Relaxed crystal structures

LaCo2Ga (Pmma), relaxed in r2SCAN:
{"group": "Pmma", "cell": {"a": 5.205, "b": 3.938, "c": 7.153}, "sites": [["La", "2e", 0.25, 0, 0.3211], ["Co", "2b", 0, 0.5, 0], ["Co", "2e", 0.25, 0, 0.9285], ["Ga", "2f", 0.25, 0.5, 0.7037]]}

WCo6Ga (Fm-3m), relaxed in r2SCAN:
{"group": "Fm-3m", "cell": {"a": 7.172}, "sites": [["Ga", "4a", 0, 0, 0], ["W", "4b", 0.5, 0.5, 0.5], ["Co", "24d", 0, 0.25, 0.25]]}

Co5GaB2 (I4/mcm), relaxed in r2SCAN:
{"group": "I4/mcm", "cell": {"a": 5.55, "c": 9.977}, "sites": [["Co", "16l", 0.1573, 0.6573, 0.1312], ["Co", "4c", 0, 0, 0], ["Ga", "4a", 0, 0, 0.25], ["B", "8h", 0.3663, 0.8663, 0]]}

Co6GaP2 (P-62m), relaxed in r2SCAN:
{"group": "P-62m", "cell": {"a": 5.714, "c": 3.558}, "sites": [["Co", "3f", 0.2645, 0, 0], ["Co", "3g", 0.5794, 0, 0.5], ["P", "2c", "1/3", "2/3", 0], ["Ga", "1b", 0, 0, 0.5]]}

Ir2CoGa (I4/mmm), no spin, relaxed in r2SCAN:
{"group": "I4/mmm", "cell": {"a": 3.884, "c": 6.942}, "sites": [["Ga", "2a", 0, 0, 0], ["Co", "2b", 0, 0, 0.5], ["Ir", "4d", 0, 0.5, 0.25]]}

TaCo4Ga3 (I4/mmm), relaxed in r2SCAN:
{"group": "I4/mmm", "cell": {"a": 4.113, "c": 11.63}, "sites": [["Ta", "2a", 0, 0, 0], ["Ga", "2b", 0, 0, 0.5], ["Ga", "4e", 0, 0, 0.2502], ["Co", "8g", 0, 0.5, 0.1279]]}

TaCo4Ga3 (P4/mmm), relaxed in r2SCAN:
{"group": "P4/mmm", "cell": {"a": 4.127, "c": 5.834}, "sites": [["Ta", "1a", 0, 0, 0], ["Ga", "1c", 0.5, 0.5, 0], ["Ga", "1b", 0, 0, 0.5], ["Ga", "1d", 0.5, 0.5, 0.5], ["Co", "4i", 0, 0.5, 0.2531]]}

TaCo4Ga3 (R-3m), relaxed in r2SCAN:
{"group": "R-3m", "cell": {"a": 4.125, "c": 20.059}, "sites": [["Ta", "3a", 0, 0, 0], ["Ga", "3b", 0, 0, 0.5], ["Ga", "6c", 0, 0, 0.25], ["Co", "6c", 0, 0, 0.1257], ["Co", "6c", 0, 0, 0.3757]]}
